Relaxed surfaces of HfNi4Si2 (P42/mnm)

Miller indices refer to the conventional cell with roughly a = 6.9 Å, c = 3.7 Å. A slab's termination, or an adsorbate's site, needn't be the most stable one. Unless it was free, the lattice is the bulk crystal's, which may come from another functional.

A (211) slab (10 Hf, 40 Ni and 20 Si atoms), relaxed in r2SCAN:
70
Lattice="7.7927 0 0 -3.383 9.4248 0 0 0 25.9781" pbc="T T F"
Si 3.934 1.812 7.554
Ni 1.645 9.249 7.625
Si -0.018 1.463 7.853
Ni 2.969 6.98 8.013
Ni 1.881 2.628 8.085
Ni 1.48 5.151 8.379
Si 0.794 7.346 8.379
Ni -0.379 3.597 8.453
Hf 4.273 4.432 8.456
Ni -0.93 5.954 8.541
Hf -1.171 9.3 8.48
Si 5.003 7.104 8.85
Ni 5.775 1.781 8.889
Ni 3.79 9.077 8.978
Ni 3.43 1.923 9.873
Si 2.168 3.818 10.021
Ni 1.346 9.13 9.998
Si 6.1 3.566 10.276
Ni 0.175 4.854 10.489
Hf 2.643 6.601 10.539
Ni -0.203 7.332 10.537
Hf 0.485 1.849 10.7
Ni 5.614 5.785 10.656
Ni -2.562 8.273 10.835
Si 2.721 0.106 11.085
Ni 4.076 3.968 11.247
Si 3.221 9.239 11.259
Ni 5.367 1.726 11.403
Ni 1.728 4.134 12.222
Si 0.536 6.095 12.349
Ni 3.015 1.968 12.373
Si 4.425 5.788 12.576
Ni -1.471 7.071 12.762
Ni 1.478 0.128 12.977
Hf -1.178 4.048 12.989
Ni 3.959 7.967 13.001
Hf 1.027 8.76 12.989
Ni 6.907 1.025 13.216
Si 1.011 2.308 13.402
Si 4.901 2.001 13.63
Ni 2.421 6.127 13.605
Ni 3.709 3.962 13.757
Ni 0.069 6.37 14.575
Ni 1.36 4.128 14.731
Si -1.167 8.281 14.719
Si 2.715 7.989 14.893
Ni -3.178 9.247 15.143
Ni -0.178 2.31 15.322
Hf 4.951 6.246 15.279
Ni 5.639 0.764 15.441
Hf 2.793 1.495 15.439
Ni 5.261 3.241 15.489
Si -0.664 4.53 15.702
Si 3.268 4.278 15.957
Ni 0.707 8.39 15.98
Ni 2.007 6.173 16.105
Ni -1.737 8.444 17
Si 0.433 0.991 17.128
Ni -0.339 6.314 17.089
Ni 6.367 2.142 17.437
Hf 1.164 3.664 17.522
Ni 5.815 4.498 17.525
Hf 3.224 8.221 17.498
Si 4.643 0.749 17.599
Ni 3.956 2.944 17.599
Ni 3.555 5.467 17.893
Ni 2.468 1.116 17.965
Si -2.339 6.633 18.125
Si 1.502 6.283 18.424
Ni 0.409 8.271 18.353

A (221) slab (12 Hf, 48 Ni and 24 Si atoms), relaxed in r2SCAN with the first 30 atoms held:
84
Lattice="9.7514 0 0 4.8757 8.7464 0 0 0 26.8946" pbc="T T F"
Si 4.876 1.822 11.299
Hf 9.751 6.028 11.548
Si 9.751 1.488 11.797
Ni 8.52 3.356 12.271
Ni 10.983 3.356 12.271
Ni 2.09 0.983 12.549
Ni 7.661 0.983 12.549
Ni 6.966 5.342 12.57
Ni 12.537 5.342 12.57
Hf 4.876 7.535 12.56
Si 7.613 7.535 12.56
Si 11.889 7.535 12.56
Ni 3.644 2.968 12.849
Ni 6.107 2.968 12.849
Si 4.876 4.836 13.323
Hf 4.876 0.296 13.572
Si 9.751 4.502 13.821
Ni 8.52 6.37 14.295
Ni 10.983 6.37 14.295
Si 2.738 1.803 14.584
Si 7.014 1.803 14.584
Hf 9.751 1.803 14.584
Ni 7.661 3.997 14.573
Ni 11.842 3.997 14.573
Ni 6.966 8.356 14.594
Ni 12.537 8.356 14.594
Ni 3.644 5.983 14.872
Ni 6.107 5.983 14.872
Si 4.876 7.851 15.347
Hf 4.876 3.31 15.596
Si 4.876 4.371 7.724
Hf 4.876 8.669 7.843
Si 2.103 1.59 8.347
Si 7.648 1.59 8.347
Ni 3.618 6.157 8.348
Ni 6.133 6.157 8.348
Ni 2.883 3.732 8.509
Ni 6.869 3.732 8.509
Ni 7.599 8.144 8.529
Ni 11.904 8.144 8.529
Hf 4.876 1.664 8.66
Ni 8.525 5.706 8.925
Ni 10.978 5.706 8.925
Si 9.751 7.618 9.014
Hf 9.751 3.091 9.468
Si 4.876 7.151 9.921
Ni 1.232 0.337 10.23
Ni 8.519 0.337 10.23
Ni 2.767 2.293 10.522
Ni 6.984 2.293 10.522
Si 7.595 4.483 10.54
Si 11.908 4.483 10.54
Hf 4.876 4.504 10.58
Ni 7.003 6.717 10.554
Ni 12.5 6.717 10.554
Ni 8.54 8.668 10.783
Ni 10.963 8.668 10.783
Si 9.751 7.547 15.783
Ni 3.662 0.685 16.34
Ni 6.089 0.685 16.34
Ni 1.989 2.609 16.567
Ni 7.762 2.609 16.567
Hf 9.751 4.757 16.602
Si 7.061 4.851 16.607
Si 12.442 4.851 16.607
Ni 7.682 7.039 16.57
Ni 11.821 7.039 16.57
Ni 1.237 0.227 16.882
Ni 8.515 0.227 16.882
Hf 4.876 6.243 17.614
Si 9.751 1.941 17.662
Si 4.876 1.772 18.108
Ni 3.665 3.7 18.195
Ni 6.086 3.7 18.195
Hf 9.751 7.752 18.435
Ni 2.715 1.32 18.53
Ni 7.037 1.32 18.53
Ni 7.703 5.758 18.642
Ni 11.8 5.758 18.642
Ni 8.472 3.459 18.694
Ni 11.03 3.459 18.694
Si 6.998 7.887 18.661
Si 12.504 7.887 18.661
Si 9.751 5.172 19.434

A (100) slab (4 Hf, 16 Ni and 8 Si atoms), relaxed in r2SCAN with the first 11 atoms held:
28
Lattice="3.6306 0 0 0 6.8953 0 0 0 28.1836" pbc="T T F"
Si 0 1.936 11.852
Si 1.815 5.383 12.276
Ni 0 4.055 12.689
Ni 1.815 2.349 13.181
Hf 0 0 13.788
Ni 1.815 4.546 14.395
Ni 0 2.841 14.887
Si 1.815 1.512 15.3
Si 0 4.959 15.724
Ni 1.815 6.288 16.137
Ni 0 1.099 16.629
Ni 1.815 4.275 7.778
Ni 0 2.862 8.266
Si 1.815 1.507 8.359
Si 0 5.216 8.642
Ni 1.815 6.338 9.256
Ni 0 1.055 9.774
Hf 1.815 3.504 10.281
Ni 0 5.748 10.911
Ni 1.815 0.599 11.467
Hf 1.815 3.523 17.237
Ni 0 5.771 17.883
Ni 1.815 0.523 18.357
Si 0 1.977 18.667
Ni 0 4.009 19.539
Si 1.815 5.232 19.479
Ni 1.815 2.332 19.979
Hf 0 0.042 20.363

A (110) slab (12 Hf, 48 Ni and 24 Si atoms), relaxed in r2SCAN with the first 32 atoms held:
84
Lattice="7.2613 0 0 3.6306 9.7514 0 0 0 29.6272" pbc="T T F"
Ni 3.631 2.786 12.376
Ni 7.261 2.786 12.376
Ni 3.631 6.966 12.376
Ni 7.261 6.966 12.376
Ni 1.815 1.232 13.234
Ni 5.446 1.232 13.234
Ni 5.446 8.52 13.234
Ni 9.077 8.52 13.234
Si 3.631 4.876 13.282
Si 7.261 4.876 13.282
Si 0 0 13.882
Si 3.631 0 13.882
Ni 1.815 3.644 13.93
Ni 5.446 3.644 13.93
Ni 5.446 6.107 13.93
Ni 9.077 6.107 13.93
Ni 3.631 2.09 14.788
Ni 7.261 2.09 14.788
Ni 3.631 7.661 14.788
Ni 7.261 7.661 14.788
Hf 1.815 0 16.02
Hf 5.446 0 16.02
Si 1.815 2.738 16.02
Si 5.446 2.738 16.02
Hf 3.631 4.876 16.02
Hf 7.261 4.876 16.02
Si 5.446 7.014 16.02
Si 9.077 7.014 16.02
Ni 3.631 2.09 17.251
Ni 7.261 2.09 17.251
Ni 3.631 7.661 17.251
Ni 7.261 7.661 17.251
Ni 7.261 2.194 7.738
Ni 3.631 7.558 7.739
Si 0 0 8.188
Si 3.631 0.002 8.474
Ni 1.814 3.609 8.564
Ni 5.447 3.609 8.564
Ni 5.445 6.143 8.564
Ni 9.078 6.143 8.564
Si 3.631 4.879 8.699
Si 7.261 4.872 8.696
Ni 1.802 1.213 9.066
Ni 5.46 1.213 9.066
Ni 5.434 8.539 9.066
Ni 9.088 8.539 9.066
Ni 3.631 2.782 9.897
Ni 7.261 6.967 9.898
Ni 7.261 2.846 9.981
Ni 3.631 6.906 9.981
Hf 1.815 4.876 11.046
Hf 5.446 4.876 11.046
Hf 0 0.001 11.088
Si 1.825 2.138 11.149
Si 5.436 2.138 11.149
Si 5.456 7.614 11.149
Si 9.067 7.614 11.149
Hf 3.631 0 11.184
Si 3.631 0.02 18.119
Ni 1.781 3.626 18.134
Ni 5.48 3.626 18.134
Ni 5.481 6.126 18.134
Ni 9.042 6.126 18.134
Si 3.631 9.732 18.119
Si 3.631 4.877 18.631
Si 7.261 4.875 18.806
Ni 1.785 1.233 18.867
Ni 5.476 1.233 18.867
Ni 5.476 8.519 18.867
Ni 9.046 8.519 18.867
Ni 3.631 2.738 19.627
Ni 3.631 7.014 19.628
Ni 7.261 2.806 19.863
Ni 7.261 6.946 19.862
Hf 1.989 4.876 20.709
Hf 5.273 4.876 20.709
Hf 3.631 0.023 20.783
Hf 3.631 9.729 20.783
Si 1.824 2.118 21.087
Si 5.437 2.118 21.087
Si 5.437 7.634 21.087
Si 9.085 7.634 21.087
Ni 3.631 3.289 21.97
Ni 3.631 6.462 21.97

A (201) slab (10 Hf, 40 Ni and 20 Si atoms), relaxed in r2SCAN:
70
Lattice="6.8953 0 0 0 10.0136 0 0 0 27.1566" pbc="T T F"
Ni 5.815 0.784 7.718
Si 5.462 3.002 7.733
Ni 6.444 8.191 7.817
Si 1.67 7.704 8.061
Hf 6.762 5.478 8.198
Ni 0.61 2.326 8.494
Ni 1.114 9.944 8.468
Ni 4.099 4.489 8.774
Ni 4.588 6.964 8.813
Si 4.785 9.242 8.896
Si 1.946 3.945 9.199
Hf 3.504 1.668 9.274
Ni 2.357 6.155 9.519
Ni 2.82 8.648 9.702
Ni 6.294 0.778 10.044
Ni 5.797 3.297 10.056
Si 5.32 5.517 10.393
Hf 6.828 7.967 10.432
Si 1.542 0.274 10.627
Ni 0.605 5 10.843
Ni 1.108 2.511 10.874
Ni 4.535 9.615 11.219
Ni 4.03 7.142 11.279
Si 4.967 1.835 11.592
Hf 3.39 4.183 11.691
Si 1.913 6.574 11.801
Ni 2.839 1.294 12.158
Ni 2.327 8.799 12.156
Ni 6.282 3.468 12.504
Ni 5.795 5.953 12.535
Si 5.371 8.183 12.799
Hf 6.892 0.514 12.97
Si 1.487 2.874 13.11
Ni 1.108 5.108 13.365
Ni 0.603 7.583 13.413
Ni 4.05 9.788 13.744
Ni 4.556 2.25 13.791
Si 4.934 4.483 14.047
Hf 3.444 6.844 14.187
Si 1.923 9.188 14.357
Ni 2.348 1.405 14.622
Ni 2.834 3.89 14.652
Ni 6.287 6.064 14.999
Ni 5.775 8.572 15.001
Si 5.361 0.784 15.356
Hf 6.838 3.175 15.466
Si 1.519 5.523 15.564
Ni 0.583 0.216 15.878
Ni 1.087 7.757 15.938
Ni 4.052 2.358 16.313
Ni 4.555 4.847 16.283
Si 4.99 7.084 16.53
Hf 3.38 9.404 16.724
Si 1.872 1.841 16.763
Ni 2.349 4.061 17.1
Ni 2.847 6.58 17.113
Ni 6.267 8.724 17.454
Ni 5.805 1.203 17.638
Hf 0.057 5.69 17.883
Si 5.394 3.413 17.958
Ni 1.14 0.394 18.344
Si 1.337 8.13 18.261
Ni 0.651 2.869 18.382
Ni 4.058 5.032 18.663
Ni 4.561 7.427 18.689
Hf 3.315 1.88 18.959
Si 5.118 9.668 19.095
Ni 2.996 9.181 19.339
Si 2.015 4.356 19.424
Ni 2.368 6.574 19.438

A (210) slab (16 Hf, 64 Ni and 32 Si atoms), relaxed in r2SCAN:
112
Lattice="3.6306 0 0 0 30.8367 0 0 0 27.3347" pbc="T T F"
Ni 1.815 22.937 7.817
Ni 1.815 7.327 7.925
Hf 1.815 29.018 7.854
Ni 0 27.119 8.142
Si 0 8.541 8.232
Ni 0 11.329 8.199
Si 0 24.153 8.182
Si 1.815 1.07 8.349
Ni 1.815 25.409 8.398
Si 1.815 16.485 8.452
Ni 1.815 9.763 8.551
Ni 0 21.764 8.795
Ni 0 6.22 8.92
Hf 0 18.465 9.106
Ni 0 0.043 9.171
Hf 0 2.99 9.156
Si 0 13.27 9.314
Ni 0 15.564 9.292
Si 1.815 20.525 9.359
Si 1.815 5.032 9.476
Ni 1.815 11.849 9.803
Si 0 28.67 9.769
Ni 1.815 27.293 9.917
Ni 0 9.979 10.131
Ni 0 25.541 10.097
Ni 1.815 14.207 10.418
Hf 1.815 23.161 10.39
Hf 1.815 7.65 10.534
Ni 1.815 29.673 10.587
Ni 1.815 1.263 10.657
Ni 1.815 16.684 10.711
Ni 0 20.767 10.962
Ni 0 5.311 11.116
Ni 1.815 19.067 11.296
Ni 1.815 3.605 11.394
Si 1.815 10.287 11.471
Si 1.815 25.694 11.534
Si 0 2.211 11.719
Si 0 17.666 11.663
Ni 0 15.369 11.788
Ni 0 30.774 11.893
Hf 0 12.363 12.033
Hf 0 27.722 12.268
Ni 0 9.257 12.424
Ni 0 24.717 12.416
Si 0 22.452 12.486
Si 0 6.989 12.649
Si 1.815 14.386 12.718
Ni 1.815 21.098 12.726
Ni 1.815 5.634 12.895
Si 1.815 29.768 12.882
Ni 0 19.392 13.092
Ni 0 3.914 13.208
Ni 1.815 23.427 13.537
Ni 1.815 7.983 13.623
Hf 1.815 1.53 13.684
Ni 1.815 10.519 13.711
Hf 1.815 16.972 13.65
Ni 1.815 25.912 13.798
Ni 0 14.588 14.126
Ni 0 29.947 14.243
Ni 1.815 12.868 14.44
Si 1.815 19.571 14.452
Si 1.815 4.117 14.617
Ni 1.815 28.241 14.609
Si 0 11.513 14.686
Si 0 26.887 14.849
Ni 0 9.246 14.91
Ni 0 24.622 14.919
Hf 0 21.617 15.067
Hf 0 6.139 15.301
Ni 0 18.565 15.442
Ni 0 3.133 15.546
Si 0 16.291 15.615
Si 0 0.836 15.672
Si 1.815 23.645 15.801
Si 1.815 8.215 15.863
Ni 1.815 14.897 15.94
Ni 1.815 30.272 16.038
Ni 0 13.191 16.218
Ni 0 28.572 16.373
Ni 1.815 1.818 16.623
Ni 1.815 17.239 16.678
Ni 1.815 19.666 16.748
Hf 1.815 10.852 16.8
Ni 1.815 4.295 16.916
Hf 1.815 26.178 16.944
Ni 0 8.523 17.204
Ni 0 23.798 17.238
Ni 1.815 22.046 17.418
Ni 1.815 6.653 17.532
Si 0 20.669 17.565
Si 1.815 13.47 17.859
Ni 0 2.938 18.043
Si 0 5.232 18.021
Si 1.815 28.814 17.976
Hf 0 0.037 18.229
Hf 0 15.512 18.178
Ni 0 18.459 18.163
Ni 0 12.282 18.414
Ni 0 27.575 18.539
Ni 1.815 8.739 18.784
Si 1.815 2.018 18.882
Ni 1.815 23.929 18.936
Si 1.815 17.432 18.985
Ni 0 7.173 19.135
Si 0 9.961 19.102
Ni 0 22.22 19.192
Si 0 25.186 19.153
Ni 1.815 11.175 19.409
Hf 1.815 20.321 19.48
Ni 1.815 26.402 19.518

A (111) slab (16 Hf, 64 Ni and 32 Si atoms), relaxed in r2SCAN:
112
Lattice="7.7927 0 0 -3.383 15.2139 0 0 0 26.648" pbc="T T F"
Hf 7.49 0.218 7.788
Ni 4.725 10.349 7.911
Ni 4.893 0.697 8.037
Ni 3.193 8.559 8.037
Ni 6.319 2.612 8.11
Ni 2.351 1.234 8.245
Ni 3.804 12.687 8.236
Si 4.082 2.734 8.437
Ni 5.025 4.758 8.379
Ni 0.9 9.3 8.394
Si 2.627 10.706 8.527
Si 4.008 6.675 8.837
Si -1.188 9.835 8.884
Si -1.813 13.889 8.905
Si 0.607 2.423 8.956
Si 2.195 14.022 9.011
Si -0.033 6.311 9.077
Hf 2.207 4.631 9.187
Hf 0.335 12.053 9.227
Ni -0.611 4.257 9.615
Ni 1.866 7.323 9.607
Ni 0.114 14.812 9.631
Ni -2.286 11.801 9.668
Ni 5.791 6.263 10.192
Ni -0.409 8.204 10.223
Ni 1.199 0.589 10.254
Hf 4.321 9.063 10.325
Ni 4.086 13.922 10.298
Hf 6.005 1.408 10.39
Ni 3.146 2.11 10.516
Ni 4.734 3.954 10.599
Ni 1.573 9.761 10.639
Ni 3.014 11.724 10.564
Ni 3.448 6.178 11.098
Ni 0.835 2.97 11.153
Ni -0.877 10.492 11.153
Ni 1.682 13.766 11.211
Si 2.748 4.073 11.732
Si 3.846 0.376 11.801
Si 6.602 3.741 11.827
Si 2.223 7.956 11.833
Si 4.884 11.333 11.835
Si 1.015 11.661 11.775
Hf -1.217 13.453 11.872
Hf 0.518 5.844 11.958
Si 6.092 7.607 11.998
Si 0.015 0.013 12.084
Ni 1.898 1.205 12.601
Ni 5.359 5.489 12.576
Ni 0.218 8.765 12.59
Ni 3.674 13.117 12.626
Ni 5.76 0.066 13.048
Ni 7.337 1.987 13.079
Ni 4.093 7.617 13.104
Ni 5.614 9.545 13.089
Hf 4.399 2.714 13.323
Hf 2.729 10.32 13.325
Ni 3.035 5.417 13.544
Ni 1.514 3.489 13.559
Ni -0.209 11.047 13.569
Ni 1.368 12.968 13.6
Ni -2.563 11.829 14.047
Ni 0.071 15.13 14.022
Ni -0.883 4.269 14.058
Ni 1.769 7.545 14.072
Si -0.68 13.021 14.564
Si 1.036 5.427 14.65
Hf -1.183 7.19 14.69
Si 2.244 1.701 14.813
Si 4.905 5.077 14.815
Si 0.526 9.293 14.821
Si 3.282 12.658 14.847
Hf -2.831 14.794 14.776
Si 6.113 1.373 14.873
Si 4.38 8.961 14.916
Ni 2.063 14.482 15.437
Ni 0.212 2.541 15.495
Ni -1.5 10.064 15.495
Ni 3.68 6.856 15.55
Ni 5.555 3.272 16.009
Ni 2.394 9.08 16.049
Ni 4.114 1.31 16.084
Ni 3.982 10.924 16.132
Hf 2.807 3.97 16.323
Hf 1.123 11.626 16.258
Ni -0.256 4.83 16.424
Ni -1.864 12.445 16.394
Ni -0.341 14.325 16.35
Ni 1.337 6.771 16.456
Ni 1.621 1.233 16.98
Ni 5.262 5.711 17.041
Ni -0.054 8.776 17.033
Ni 3.631 13.436 17.017
Hf 6.793 0.981 17.421
Hf 4.921 8.403 17.461
Si -0.632 6.723 17.571
Si 1.55 14.226 17.637
Si -1.272 10.611 17.692
Si -2.235 14.359 17.743
Si 0.523 3.199 17.764
Si 3.12 6.359 17.811
Si 4.5 2.328 18.121
Si 3.046 10.3 18.211
Ni 6.228 3.733 18.253
Ni 2.103 8.276 18.269
Ni 3.324 0.347 18.412
Ni 4.777 11.799 18.403
Ni 0.809 10.421 18.538
Ni 3.935 4.474 18.611
Ni 2.235 12.337 18.611
Ni 2.403 2.685 18.736
Hf -0.362 12.816 18.86
